Relaxed structures: amorphous SiO2/HfO2 with an oxide layer of 50% Mg and 50% Pm

Each slab has the added oxide between SiO2 below and HfO2 above. Learned potentials melted, quenched and relaxed it. DFT then relaxed only its middle, for up to 12 steps.

A slab (Hf24Mg4O106Pm4Si24), relaxed in r2SCAN:
162
Lattice="10.5 0 0 0 10.5 0 0 0 29" pbc="T T F"
O 7.79 6.24 5.412
O 10.41 6.859 5.402
O 4.939 6.402 5.463
O 6.233 4.165 5.637
O 9.533 4.225 5.742
O 2.525 7.428 5.786
O 0.733 9.463 5.773
O 2.498 0.951 5.952
O 7.831 2.153 6.033
Si 6.339 5.727 5.967
Si 9.263 5.832 5.994
O 10.414 1.648 6.058
Si 0.988 7.881 6.122
O 5.089 1.95 6.196
Si 1.001 0.464 6.399
Si 6.422 2.822 6.504
Si 9.294 2.764 6.467
Si 3.802 6.824 6.579
Si 3.625 1.691 6.863
O 2.949 3.075 7.35
O 4.55 7.909 7.544
O 3.467 5.588 7.612
O 6.349 5.993 7.573
O 9.305 6.053 7.618
O 0.857 7.606 7.724
O 0.977 0.293 8.005
O 1.061 4.887 7.961
O 7.126 8.416 8.048
O 3.947 0.714 8.097
O 9.174 3.035 8.091
O 6.599 3.22 8.091
Si 2.572 4.368 8.224
Si 5.906 7.375 8.279
Si 0.24 6.236 8.354
O 9.079 9.995 8.737
O 6.504 0.295 8.842
Si 7.905 3.385 9.068
Si 7.565 9.588 9.067
Si 4.976 0.511 9.31
Si 0.107 10.24 9.295
O 7.943 4.925 9.669
O 2.839 4.06 9.767
O 0.515 6.289 9.925
O 5.474 7.212 9.894
O 0.359 8.865 10.115
O 4.565 9.639 10.068
O 5.014 1.718 10.347
O 0.327 0.901 10.37
O 7.942 2.497 10.444
O 7.146 9.108 10.594
Si 5.601 8.634 10.789
Si 0.087 7.488 10.953
Si 8.167 5.644 11.145
O 9.013 7.041 11.123
Si 2.311 3.786 11.297
Mg 4.744 5.709 11.394
O 0.838 3.158 11.479
Si 0.491 1.568 11.833
Si 4.708 2.401 11.77
O 5.276 3.89 11.787
O 3.111 2.505 11.895
O 6.799 5.97 11.913
Si 8.461 2.889 11.956
O 8.944 4.448 11.979
O 2.686 5.159 12.029
O 0.901 7.506 12.303
O 5.017 8.482 12.259
O 9.5 1.773 12.446
O 1.303 0.715 12.915
O 5.201 1.516 13.053
O 7.378 2.856 13.155
Mg 6.182 4.755 13.335
O 4.66 6.244 13.409
Si 5.001 7.794 13.739
Pm 2.141 6.477 13.814
Si 6.268 2.126 14.15
O 6.28 8.166 14.584
O 3.673 8.352 14.625
O 5.778 3.529 14.825
Pm 1.96 10.228 14.76
O 6.732 0.949 15.114
O 0.858 8.29 15.064
O 0.635 5.53 15.347
O 3.745 5.902 16.041
Pm 7.24 9.461 16.026
O 0.768 1.25 16.056
O 3.332 2.662 16.216
Pm 1.39 3.544 16.345
Mg 4.743 4.122 16.319
O 8.459 7.425 16.349
Hf 0.018 7.123 16.366
Hf 3.821 7.683 16.755
O 2.878 9.611 17.138
O 8.611 0.873 17.266
O 1.818 7.026 17.443
O 5.831 7.953 17.453
Mg 4.038 1.389 17.585
O 5.985 5.196 17.662
O 10.228 9.175 17.665
Hf 0.05 0.793 17.784
O 5.618 2.681 17.78
O 5.72 10.483 17.755
O 9.343 5.598 17.886
Hf 7.452 6.525 17.887
Hf 7.09 1.426 18.346
O 2.3 4.361 18.285
O 0.014 2.775 18.533
O 2.166 1.174 18.588
O 3.72 7.902 18.991
Hf 2.405 9.555 19.142
Hf 2.283 6.23 19.223
O 7.75 8.097 19.18
Hf 5.685 4.082 19.331
Hf 5.761 9.146 19.276
O 7.641 2.994 19.425
Hf 9.308 4.247 19.364
Hf 2.241 2.933 19.642
Hf 9.722 8.697 19.555
O 4.106 2.72 19.735
O 0.972 7.845 19.738
O 7.299 0.071 19.849
O 7.505 5.433 19.827
O 0.363 10.444 19.829
O 4.08 5.417 19.92
O 4.113 10.32 19.887
O 0.576 5.179 19.969
O 2.288 4.056 21.509
O 5.786 4.055 21.509
O 9.287 4.055 21.51
O 2.285 9.305 21.51
O 5.788 9.306 21.512
O 9.287 9.306 21.512
O 2.288 1.331 21.705
O 5.79 1.33 21.704
O 9.287 1.329 21.709
O 2.291 6.581 21.702
O 5.787 6.58 21.705
O 9.288 6.579 21.709
Hf 0.538 0.216 21.997
Hf 4.038 0.217 21.994
Hf 7.538 0.216 21.998
Hf 0.539 5.467 21.993
Hf 4.038 5.466 21.994
Hf 7.537 5.467 21.994
Hf 2.289 2.803 23.092
Hf 5.789 2.801 23.092
Hf 9.288 2.802 23.094
Hf 2.29 8.051 23.092
Hf 5.787 8.051 23.095
Hf 9.289 8.051 23.095
O 0.539 1.654 23.519
O 4.039 1.654 23.519
O 7.537 1.654 23.523
O 0.539 4.093 23.463
O 4.038 4.095 23.465
O 7.534 4.093 23.464
O 0.541 6.901 23.518
O 4.039 6.904 23.521
O 7.536 6.905 23.518
O 0.538 9.341 23.467
O 4.034 9.345 23.464
O 7.537 9.344 23.47

A slab (Hf24Mg4O106Pm4Si24), relaxed in r2SCAN:
162
Lattice="10.5 0 0 0 10.5 0 0 0 29" pbc="T T F"
O 7.074 5.351 5.403
O 8.519 3.264 5.474
O 4.987 6.878 5.563
O 9.658 9.838 5.594
O 0.181 1.954 5.742
O 5.812 2.971 5.841
O 0.359 4.674 5.755
O 2.232 6.563 5.833
O 10.15 7.222 5.766
O 7.643 7.976 5.843
O 3.707 4.437 5.878
Si 7.146 3.866 6.071
Si 6.57 6.749 6.053
Si 9.993 3.36 6.165
Si 3.713 6.039 6.226
Si 0.732 6.16 6.334
Si 9.18 8.419 6.27
Si 0.029 0.477 6.394
O 3.584 1.677 6.486
Si 4.358 3.107 6.575
O 1.559 10.446 6.602
Si 2.772 0.63 7.444
O 6.54 6.491 7.642
O 7.267 3.893 7.696
O 9.779 0.637 7.838
O 9.819 3.483 7.777
O 3.912 6.239 7.83
O 9.44 8.628 7.889
O 0.684 6.24 7.964
O 3.672 9.899 8.046
O 4.418 3.445 8.145
O 2.139 1.494 8.673
Si 8.556 4.02 8.651
Si 5.299 6.483 8.653
Si 9.726 9.904 8.915
O 8.817 5.601 8.974
Si 10.352 6.048 9.335
O 5.125 7.972 9.282
Si 3.895 9.022 9.398
Si 4.764 3.776 9.674
O 5.436 5.286 9.731
O 2.518 8.281 9.803
O 8.436 9.892 9.836
O 0.596 10.164 9.803
Si 1.295 1.155 10.036
O 8.312 3.217 10.012
O 5.615 2.614 10.325
O 0.385 4.863 10.322
O 0.072 7.393 10.304
O 3.321 3.818 10.443
O 0.019 2.045 10.481
O 4.251 9.937 10.69
Si 1.584 7.75 10.99
Si 9.147 2.485 11.169
O 2.328 1.462 11.268
Si 8.14 10.021 11.409
O 2.179 6.317 11.48
O 6.562 9.729 11.594
O 8.282 1.165 11.684
Si 2.868 2.952 11.728
Si 1.053 5.165 11.796
Si 5.009 9.367 12.026
Pm 5.96 1.657 12.223
O 1.257 8.64 12.313
O 1.67 3.807 12.4
O 8.977 9.186 12.405
O 9.231 3.382 12.504
O 4.566 7.904 12.488
Mg 9.726 7.526 12.693
O 4.064 2.853 12.802
O 0.044 5.803 12.856
O 6.694 3.629 13.182
O 4.813 10.392 13.231
Si 8.213 3.711 13.763
Hf 1.183 8.929 14.348
Hf 4.093 7.512 14.396
Hf 4.983 3.743 14.496
O 8.471 5.144 14.462
O 4.946 5.751 14.51
O 10.047 7.888 14.64
O 2.112 7.155 14.746
O 8.378 2.446 14.818
O 5.657 1.723 14.957
O 3.092 9.531 15.199
Mg 5.129 10.229 15.197
O 0.597 3.359 15.257
Pm 0.152 5.777 15.288
O 3.307 3.443 15.414
O 5.625 8.238 15.386
Mg 10.063 1.757 15.547
O 0.442 10.497 15.48
Pm 6.947 6.295 15.938
O 6.371 4.038 15.979
Si 1.922 3.399 16.165
Hf 6.943 2.197 16.411
Mg 2.107 0.126 16.498
O 6.5 0.205 17.011
O 1.755 4.818 16.964
O 1.933 2.029 17.076
O 9.096 6.042 17.124
O 8.932 1.806 17.346
O 5.589 5.732 17.782
O 5.505 2.394 17.998
Pm 8.668 10.052 17.995
O 2.239 7.199 18.163
O 7.449 8.073 18.162
O 1.987 10.216 18.377
Hf 5.538 0.471 18.836
O 10.138 8.532 18.759
O 4.853 9.097 18.763
Hf 2.061 5.245 18.884
Hf 8.982 6.811 18.892
Hf 5.483 4.131 19.025
Hf 2.016 1.859 19.118
O 0.573 3.556 19.092
O 3.335 3.618 19.057
O 7.518 3.629 19.1
Hf 5.617 7.336 19.076
Hf 9.269 2.687 19.213
Hf 1.559 8.536 19.276
O 7.389 0.62 19.607
O 0.092 1.041 19.628
O 3.775 1 19.704
O 3.985 6.023 19.7
O 0.326 6.146 19.678
O 7.22 6.145 19.745
O 2.031 2.226 21.273
O 5.536 2.223 21.273
O 9.033 2.226 21.276
O 2.03 7.477 21.275
O 5.535 7.473 21.27
O 9.036 7.474 21.27
O 2.034 4.947 21.47
O 5.534 4.946 21.463
O 9.035 4.946 21.472
O 2.033 10.199 21.472
O 5.535 10.195 21.466
O 9.033 10.197 21.467
Hf 0.282 0.813 21.759
Hf 3.784 0.811 21.756
Hf 7.284 0.813 21.757
Hf 0.284 6.063 21.759
Hf 3.784 6.061 21.755
Hf 7.285 6.061 21.753
Hf 2.034 3.475 22.859
Hf 5.534 3.475 22.856
Hf 9.033 3.475 22.863
Hf 2.033 8.725 22.86
Hf 5.534 8.723 22.856
Hf 9.033 8.724 22.857
O 0.283 2.18 23.234
O 3.783 2.179 23.228
O 7.284 2.18 23.233
O 0.281 7.43 23.233
O 3.786 7.428 23.229
O 7.285 7.429 23.226
O 0.284 4.623 23.286
O 3.785 4.62 23.282
O 7.28 4.623 23.283
O 0.281 9.873 23.284
O 3.785 9.87 23.283
O 7.282 9.871 23.284

A slab (Hf24Mg4O106Pm4Si24), relaxed in r2SCAN:
162
Lattice="10.5 0 0 0 10.5 0 0 0 29" pbc="T T F"
O 1.726 0.815 5.418
O 8.563 4.352 5.472
O 9.904 9.843 5.539
O 4.494 1.259 5.617
O 8.873 7.211 5.551
O 7.326 1.817 5.742
O 9.898 2.016 5.776
O 2.766 3.223 5.799
O 5.592 3.574 6.023
Si 0.227 0.651 6.08
Si 2.967 1.622 6.11
Si 8.208 5.837 6.128
O 6.58 5.995 6.08
Si 8.563 2.838 6.157
Si 5.797 2.002 6.285
O 1.761 5.754 6.304
Si 9.53 8.482 6.367
Si 2.728 4.519 6.753
Si 5.654 4.928 6.889
O 0.451 7.987 6.921
O 4.114 5.325 7.014
Si 1.43 6.865 7.455
O 8.553 8.902 7.58
O 0.432 0.506 7.696
O 2.876 1.287 7.705
O 8.64 5.703 7.698
O 8.455 3.114 7.771
O 5.712 1.647 7.856
O 2.737 7.598 8.085
O 2.188 3.916 8.168
O 6.353 4.644 8.335
Si 7.969 4.474 8.545
Si 1.719 0.686 8.68
O 0.811 6.047 8.707
O 6.681 10.021 8.998
Si 8.082 9.222 9.078
Si 6.007 0.951 9.25
Si 1.564 4.776 9.404
O 2.214 9.817 9.419
O 7.753 7.759 9.663
Si 2.576 8.214 9.676
O 4.604 0.763 9.939
O 9.044 10.202 9.937
O 1.456 1.57 9.994
O 0.32 3.9 10.05
O 7.19 1.739 10.123
O 8.158 4.96 10.127
O 2.654 5.068 10.501
O 1.352 7.648 10.6
Si 8.068 6.604 10.708
O 3.82 8.361 10.724
Si 8.386 0.877 10.883
Si 0.546 2.551 10.892
O 9.616 1.879 11.274
O 9.443 6.956 11.411
Hf 3.714 10.441 11.483
O 6.78 6.389 11.662
Si 0.482 7.163 11.901
Mg 7.22 4.499 12.027
O 7.846 0.269 12.237
O 1.24 2.757 12.331
Mg 2.204 4.528 12.261
O 4.393 1.548 12.401
O 5.235 9.739 12.569
O 0.884 5.845 12.724
Pm 5.177 7.563 12.877
O 2.141 10.38 12.877
O 0.524 8.391 12.955
O 7.241 2.797 13.076
Hf 6.184 0.935 13.288
O 3.596 3.966 13.437
O 8.169 5.063 13.689
Pm 0.048 1.331 13.863
Mg 3.328 2.092 13.904
Si 1.616 9.164 13.889
Si 7.962 3.598 14.332
O 5.132 5.865 14.396
O 2.898 8.312 14.44
Si 3.911 4.889 14.7
O 6.543 8.013 14.675
O 7.084 0.126 14.816
O 9.382 3.019 14.829
O 5.067 1.81 14.895
O 0.682 9.948 14.993
O 1.852 1.835 15.122
O 2.535 5.64 15.052
Pm 10.418 5.402 15.181
Mg 6.861 6.106 15.436
O 6.801 3.77 15.456
Si 7.048 9.238 15.625
O 0.602 7.53 15.744
Si 5.548 2.866 16.003
O 4.278 3.962 16.029
O 8.569 8.925 16.063
Hf 2.49 7.275 16.306
O 8.62 5.818 16.358
Hf 10.266 9.015 16.889
Hf 1.745 1.201 17.047
O 6.18 9.401 16.979
O 1.248 5.678 17.229
O 2.159 9.26 17.21
O 10.35 0.49 17.434
O 6.08 2.369 17.407
O 0.957 2.982 17.422
O 6.262 6.25 17.351
O 3.592 6.144 17.607
O 3.388 2.206 17.738
Hf 2.737 4.191 17.84
Hf 8.058 6.128 18.304
O 9.728 7.558 18.312
O 9.522 4.791 18.902
Hf 6.067 9.486 18.94
O 4.415 0.241 18.977
Pm 9.967 2.545 19.022
Hf 5.168 6.096 18.997
Hf 5.083 2.168 19.069
O 4.35 4.159 19.094
Hf 0.537 6.156 19.058
O 4.471 8.156 19.095
Hf 2.839 9.456 19.124
O 1.768 0.683 19.382
O 6.907 4.805 19.439
O 6.84 0.854 19.52
O 1.674 4.443 19.538
O 7.047 7.711 19.461
O 1.753 7.762 19.533
O 0.39 2.586 21.141
O 5.64 2.586 21.147
O 0.388 6.088 21.143
O 5.638 6.089 21.148
O 0.388 9.586 21.142
O 5.637 9.587 21.148
O 2.919 2.587 21.341
O 8.167 2.588 21.345
O 2.917 6.087 21.341
O 8.165 6.09 21.345
O 2.916 9.587 21.342
O 8.165 9.588 21.345
Hf 1.805 0.837 21.625
Hf 7.054 0.838 21.633
Hf 1.806 4.335 21.626
Hf 7.056 4.338 21.631
Hf 1.804 7.837 21.626
Hf 7.052 7.838 21.635
Hf 4.391 2.586 22.732
Hf 9.643 2.587 22.729
Hf 4.388 6.086 22.732
Hf 9.641 6.088 22.729
Hf 4.388 9.586 22.732
Hf 9.641 9.587 22.729
O 0.436 0.838 23.097
O 5.685 0.837 23.105
O 0.437 4.335 23.097
O 5.685 4.336 23.102
O 0.436 7.838 23.1
O 5.684 7.837 23.107
O 3.244 0.838 23.155
O 8.496 0.838 23.158
O 3.245 4.337 23.156
O 8.497 4.34 23.157
O 3.243 7.837 23.154
O 8.496 7.839 23.158

A slab (Hf24Mg4O106Pm4Si24), relaxed in r2SCAN:
162
Lattice="10.5 0 0 0 10.5 0 0 0 29" pbc="T T F"
O 9.453 1.031 5.426
O 2.692 1.472 5.438
O 0.976 9.902 5.418
O 9.105 8.671 5.624
O 3.424 9.337 5.611
O 3.265 4.152 5.66
O 4.354 6.725 5.684
O 8.498 3.562 5.807
Si 9.963 10.041 5.937
Si 2.359 10.477 6.033
O 0.69 3.065 6.056
O 5.934 4.643 6.096
Si 9.647 2.476 6.221
Si 2.338 2.895 6.188
O 8.193 6.123 6.151
Si 4.397 5.188 6.299
Si 4.208 8.184 6.431
Si 7.524 4.675 6.536
O 5.645 8.907 6.709
Si 8.807 7.499 6.758
O 10.143 7.243 7.621
O 9.979 10.101 7.559
O 2.252 0.192 7.665
O 2.799 2.696 7.745
O 9.347 2.107 7.784
O 3.351 7.867 7.784
O 7.481 0.161 7.911
O 3.961 5.355 7.867
O 7.769 8.031 7.864
Si 6.704 9.219 7.894
O 7.533 4.379 8.122
Si 9.003 0.622 8.341
Si 2.952 1.328 8.609
Si 3.072 6.487 8.619
O 1.5 6.109 8.753
O 4.458 0.77 8.873
Si 0.173 6.904 9.087
O 5.998 9.157 9.381
Si 7.25 4.202 9.719
O 9.258 0.431 9.904
O 0.524 8.21 9.945
O 2.177 1.576 10.023
O 9.733 5.974 10.022
Si 4.913 10.223 10.012
O 6.26 2.942 10.056
O 3.646 6.76 10.12
O 8.665 3.65 10.324
O 0.798 3.853 10.287
O 6.798 5.568 10.392
O 3.621 9.394 10.466
Si 9.904 4.544 10.792
Si 1.387 2.551 11.025
O 5.593 0.6 11.169
Si 3.648 7.948 11.244
Si 9.837 0.399 11.4
Si 5.908 2.189 11.448
Pm 7.036 7.337 11.639
Si 0.748 8.369 11.556
O 0.005 1.87 11.703
O 0.602 9.971 11.718
O 2.221 7.896 12.036
O 4.684 2.99 12.122
O 4.937 7.98 12.189
O 2.132 2.961 12.385
O 9.931 4.625 12.418
O 10.111 7.612 12.367
O 8.622 10.479 12.362
O 7.144 2.082 12.476
Si 3.531 2.544 13.19
Si 7.79 0.939 13.433
O 3.616 0.983 13.423
Mg 10.303 2.957 13.444
O 7.759 6.61 13.46
Hf 9.692 6.245 13.826
O 8.944 1.724 14.283
O 6.907 10.424 14.334
O 3.482 3.406 14.569
O 1.083 5.882 14.578
Pm 4.452 9.837 14.611
O 6.184 2.72 15.003
O 0.809 2.718 15.064
O 3.883 7.606 15.102
O 2.003 9.918 15.144
O 8.932 5.006 15.423
O 9.676 7.615 15.397
Mg 1.876 4.369 15.491
Pm 1.603 7.759 15.738
Hf 0.863 0.882 15.768
Pm 8.046 3.006 16.101
Mg 7.662 9.848 16.076
Hf 4.752 3.085 16.207
O 9.676 10.416 16.433
O 4.473 1.078 16.467
O 3.54 5.028 16.62
Hf 8.507 6.532 16.65
Hf 4.631 6.818 16.718
O 5.737 9.071 16.684
O 6.594 6.467 16.847
O 6.269 3.922 17.278
O 7.221 1.022 17.399
O 1.521 1.282 17.489
O 1.085 4.806 17.586
O 3.159 7.792 17.645
O 8.465 8.498 17.615
Si 9.774 9.511 17.813
Hf 5.406 0.036 17.893
O 0.629 8.632 17.854
O 8.724 5.463 18.344
O 9.338 2.786 18.398
O 3.715 2.957 18.449
Hf 2.903 4.796 18.749
O 4.651 5.715 18.787
O 3.741 10.249 18.944
Hf 10.318 4.382 18.984
Hf 6.563 5.03 18.953
O 9.326 10.343 19.108
Hf 2.522 1.407 19.164
Hf 8.047 1.442 19.239
Hf 2.232 8.506 19.228
Mg 7.657 8.535 19.446
O 6.645 10.292 19.622
O 6.849 3.127 19.728
O 1.438 3.281 19.716
O 1.632 6.573 19.674
O 6.815 6.835 19.751
O 1.409 10.266 19.792
O 2.784 1.454 21.343
O 8.035 1.454 21.345
O 2.784 4.948 21.341
O 8.033 4.95 21.346
O 2.782 8.453 21.339
O 8.031 8.451 21.344
O 5.506 1.449 21.533
O 0.256 1.457 21.54
O 5.505 4.946 21.538
O 0.254 4.952 21.537
O 5.504 8.447 21.535
O 0.254 8.453 21.539
Hf 1.373 3.204 21.828
Hf 6.624 3.198 21.826
Hf 1.369 6.702 21.823
Hf 6.62 6.698 21.827
Hf 1.37 10.204 21.825
Hf 6.621 10.199 21.826
Hf 4.038 1.448 22.927
Hf 9.287 1.453 22.93
Hf 4.035 4.946 22.927
Hf 9.286 4.95 22.93
Hf 4.033 8.447 22.924
Hf 9.283 8.451 22.929
O 2.743 3.202 23.303
O 7.992 3.202 23.303
O 2.739 6.703 23.294
O 7.988 6.704 23.302
O 2.74 10.199 23.298
O 5.182 10.198 23.348
O 7.989 10.202 23.301
O 5.185 3.195 23.352
O 10.435 3.204 23.356
O 5.18 6.696 23.351
O 10.431 6.7 23.352
O 10.431 10.203 23.351

A slab (Hf24Mg4O106Pm4Si24), relaxed in r2SCAN:
162
Lattice="10.5 0 0 0 10.5 0 0 0 29" pbc="T T F"
O 9.097 1.572 5.34
O 8.231 4.339 5.428
O 7.171 6.848 5.43
O 8.261 9.441 5.486
O 0.413 10.182 5.729
Si 9.341 0.075 5.991
Si 8.939 3.014 6.132
O 5.529 4.785 6.101
Si 7.1 5.345 6.11
Si 7.196 8.347 6.118
O 5.653 8.899 6.136
O 3.192 10.084 6.081
O 5.599 0.946 6.314
O 10.487 3.394 6.643
O 2.897 3.779 6.553
Si 4.717 10.113 6.701
Si 1.708 10.411 6.713
O 1.726 1.472 7.152
O 7.702 2.66 7.156
Si 1.526 3.075 7.217
Si 4.393 4.19 7.159
Si 6.295 1.896 7.453
O 9.164 0.213 7.609
O 7.702 8.119 7.647
O 7.541 5.536 7.67
O 5.116 2.912 7.855
O 1.435 9.415 7.969
O 4.487 10.1 8.31
O 4.138 5.215 8.392
O 6.744 0.899 8.644
Si 7.386 6.855 8.614
O 1.603 3.578 8.75
Si 8.28 0.438 8.929
O 5.848 6.997 9.113
Si 4.568 6.148 9.604
Si 1.487 9.55 9.581
O 9.015 1.567 9.829
O 8.124 9.595 9.834
O 8.371 6.723 9.879
O 3.189 6.935 9.913
Si 4.355 10.269 9.944
O 0.821 0.444 10.023
O 0.82 8.182 10.113
O 0.855 5.566 10.24
O 2.948 9.551 10.241
Si 1.361 4.032 10.259
Si 1.697 6.913 10.566
O 5.553 9.446 10.608
O 4.236 1.165 10.795
Si 10.339 1.47 10.761
O 0.355 2.984 10.945
O 4.985 5.266 10.906
O 2.705 4.027 11.141
Si 7.082 9.426 11.081
Si 8.329 6.812 11.524
O 7.247 8.014 11.839
Si 4.051 4.416 11.911
O 7.397 0.196 12.015
O 7.687 5.346 11.985
O 9.989 0.859 12.239
O 1.963 6.949 12.162
O 9.632 7.203 12.32
Si 4.016 1.543 12.408
O 8.171 2.684 12.418
O 4.707 3.079 12.511
Si 8.473 1.108 12.797
O 2.534 1.475 13.002
Si 8.242 4.201 12.984
O 3.776 5.372 13.229
O 5.001 0.725 13.413
Si 3.049 6.893 13.38
O 4.257 7.893 13.547
O 9.637 4.777 13.603
Mg 0.248 6.522 13.702
O 8.3 0.78 14.346
O 7.308 4.063 14.369
Mg 4.471 9.626 14.39
O 1.992 6.857 14.586
Pm 1.359 0.948 14.984
Pm 6.328 1.773 14.997
Pm 5.388 5.477 15.114
O 7.327 6.593 15.367
O 2.832 9.905 15.402
Hf 8.854 5.088 15.54
O 9.972 6.742 15.706
Pm 8.189 8.697 15.651
O 5.912 10.085 15.768
O 9.944 3.404 15.92
O 10.31 10.057 15.898
O 4.959 3.363 15.988
Mg 2.525 8.065 16.025
O 4.208 6.916 16.353
O 1.242 1.582 17.466
O 6.545 1.601 17.555
O 8.809 5.078 17.569
O 1.299 8.224 17.587
O 6.593 8.447 17.697
O 9.181 8.551 17.7
Hf 5.418 10.259 17.746
O 9.218 1.436 17.786
O 0.923 5.029 17.814
O 5.966 5.111 17.809
Hf 10.249 3.303 17.867
Hf 10.332 6.697 17.939
Hf 10.386 10.298 17.879
Hf 5.068 3.126 17.984
Hf 5.037 6.999 18.141
O 4.061 1.207 18.201
O 4.032 8.918 18.338
O 3.377 3.519 18.894
Hf 2.339 1.735 19.173
Hf 7.558 5.043 19.241
O 3.461 6.582 19.229
Hf 7.818 1.511 19.254
Hf 2.351 8.302 19.302
Hf 7.848 8.508 19.322
O 8.763 3.349 19.366
Mg 2.191 5.023 19.365
O 8.836 6.707 19.42
O 8.957 10.236 19.537
O 1.369 10.264 19.511
O 6.37 10.301 19.607
O 0.958 3.129 19.699
O 6.274 3.235 19.686
O 0.936 6.868 19.744
O 6.344 6.821 19.774
O 2.218 1.515 21.367
O 7.47 1.523 21.374
O 2.22 5.019 21.368
O 7.47 5.013 21.374
O 2.22 8.517 21.372
O 7.469 8.517 21.373
O 4.942 1.518 21.563
O 10.191 1.517 21.563
O 4.942 5.016 21.567
O 10.192 5.018 21.565
O 4.943 8.516 21.567
O 10.191 8.518 21.566
Hf 0.806 3.268 21.849
Hf 6.06 3.267 21.859
Hf 0.807 6.768 21.855
Hf 6.056 6.766 21.857
Hf 0.807 10.267 21.853
Hf 6.057 10.268 21.854
Hf 3.47 1.516 22.953
Hf 8.723 1.517 22.957
Hf 3.47 5.015 22.955
Hf 8.722 5.016 22.958
Hf 3.471 8.516 22.956
Hf 8.721 8.517 22.957
O 2.176 3.268 23.322
O 7.427 3.27 23.337
O 2.176 6.767 23.33
O 7.427 6.768 23.329
O 2.176 10.271 23.328
O 7.427 10.271 23.328
O 4.618 3.265 23.381
O 9.87 3.266 23.378
O 4.618 6.765 23.381
O 9.869 6.767 23.381
O 4.617 10.266 23.378
O 9.869 10.267 23.381

A slab (Hf24Mg4O106Pm4Si24), relaxed in r2SCAN:
162
Lattice="10.5 0 0 0 10.5 0 0 0 29" pbc="T T F"
O 8.393 4.509 5.375
O 8.244 7.063 5.365
O 7.973 9.884 5.45
O 0.347 5.81 5.586
O 7.394 2.097 5.717
O 5.726 4.216 5.85
O 3.001 4.612 5.879
Si 9.213 5.822 5.901
O 9.852 1.128 6.053
Si 8.248 0.815 6.226
Si 7.237 3.66 6.154
Si 8.273 8.459 6.206
O 0.649 3.451 6.297
Si 1.443 4.853 6.389
O 4.195 2.248 6.486
Si 4.308 3.884 6.573
O 9.821 8.393 6.643
Si 0.405 1.994 6.933
O 1.873 1.411 7.184
O 9.158 5.789 7.528
O 1.326 9.439 7.453
Si 3.43 1.327 7.574
O 7.431 8.527 7.622
O 3.8 10.243 7.678
O 7.784 0.582 7.779
O 7.485 3.846 7.766
O 1.698 5.361 7.92
Si 0.031 8.687 8.046
O 4.382 4.26 8.177
O 3.086 7.684 8.241
O 10.147 2.132 8.329
Si 2.68 9.255 8.301
Si 8.338 4.94 8.624
Si 7.905 9.722 8.66
Si 1.965 6.646 8.859
O 0.535 7.417 8.916
O 3.798 1.893 9.046
O 9.495 9.501 8.99
Si 4.464 3.323 9.477
O 9.426 4.172 9.585
O 7.433 5.813 9.67
Si 9.689 2.585 9.805
O 2.411 9.665 9.839
O 7.034 9.547 10
O 5.979 3.299 10.074
O 8.284 1.98 10.391
O 2.395 6.39 10.357
O 3.56 4.094 10.564
O 0.357 2.088 10.839
O 5.842 1.061 11.012
Si 6.836 2.335 11.086
Si 6.117 10.009 11.239
Si 7.223 5.882 11.3
O 4.627 9.351 11.337
Si 3.01 9.61 11.326
O 5.672 5.437 11.758
Si 4.206 4.722 11.901
Si 2.104 6.778 11.908
O 2.501 0.538 11.977
O 7.235 7.348 11.992
Si 0.971 1.328 12.146
O 8.354 5.074 12.105
O 2.433 8.369 12.158
O 0.652 6.453 12.358
O 7.03 2.764 12.621
O 3.373 5.951 12.59
O 10.461 0.225 12.747
O 6.801 9.878 12.722
O 4.325 3.46 12.85
O 1.481 2.417 13.206
Pm 9.23 6.975 13.346
Mg 3.338 1.847 13.461
Mg 8.631 3.67 13.468
Pm 5.545 7.113 13.791
O 5.131 1.174 13.938
Si 6.214 0.015 14.13
Hf 9.461 0.218 14.502
Hf 5.599 3.251 14.471
O 9.579 2.235 14.689
O 9.678 5.113 14.726
O 7.385 6.632 14.799
O 5.455 9.273 14.847
O 7.493 0.57 14.95
O 7.424 3.835 14.981
O 1.768 5.704 14.987
O 9.27 8.716 14.952
O 5.047 5.18 15.065
O 3.522 2.824 15.225
Pm 1.058 3.637 15.152
O 3.031 8.016 15.243
Si 2.027 6.921 15.925
Hf 8.264 5.345 16.1
Mg 8.085 2.272 16.168
O 2.968 0.342 16.296
O 10.089 0.102 16.381
O 5.91 2.573 16.411
Hf 4.11 9.195 16.421
O 0.778 7.64 16.668
Hf 4.089 2.021 16.969
Hf 4.821 5.359 17.047
O 5.372 7.514 17.02
Hf 9.583 8.629 17.028
O 2.965 6.341 17.188
O 1.421 3.005 17.293
O 8.832 3.824 17.366
O 8.529 6.919 17.433
O 5.208 0.155 17.577
O 6.696 5.127 17.788
Pm 1.131 0.632 17.892
O 3.829 3.876 17.892
O 8.09 1.568 18.11
O 7.788 9.166 18.113
O 2.997 8.947 18.319
Hf 6.761 7.367 18.507
Hf 6.787 0.27 18.819
O 3.114 1.605 18.794
Hf 7.578 3.406 18.873
O 10.473 9.384 18.939
Hf 2.145 3.449 19.09
O 4.811 6.145 19.13
Hf 3.058 7.081 19.064
Mg 3.948 10.386 19.162
O 5.903 2.157 19.275
O 1.651 5.72 19.544
O 0.698 2.081 19.584
O 5.625 9.016 19.653
O 7.121 6.458 20.315
O 8.801 3.395 20.579
O 9.492 7.381 20.604
O 3.788 3.827 20.853
Hf 10.213 9.357 20.927
O 3.806 0.448 21.013
O 6.419 0.446 20.962
O 9.126 0.55 20.99
O 6.316 3.892 20.971
O 3.856 7.297 20.977
O 1.034 3.92 21.196
Hf 0.365 5.916 21.178
Hf 5.296 2.174 21.348
Hf 5.402 5.707 21.378
O 1.106 0.261 21.52
Hf 10.464 2.118 21.455
O 1.128 7.864 21.726
Hf 5.203 9.386 21.691
Hf 7.977 7.128 22.05
O 6.001 7.655 22.18
Hf 7.888 3.82 22.374
O 9.281 5.553 22.386
Hf 7.756 0.507 22.527
Hf 2.582 3.923 22.498
O 8.716 9.028 22.489
Hf 2.822 7.269 22.635
Hf 2.681 0.643 22.659
O 3.929 2.244 22.889
O 6.65 2.259 22.857
O 4.007 5.535 22.898
O 6.851 5.494 22.876
O 1.552 5.678 22.939
O 9.125 2.177 23.008
O 1.451 2.253 23.061
O 3.383 9.224 23.084
O 6.14 10.064 23.266
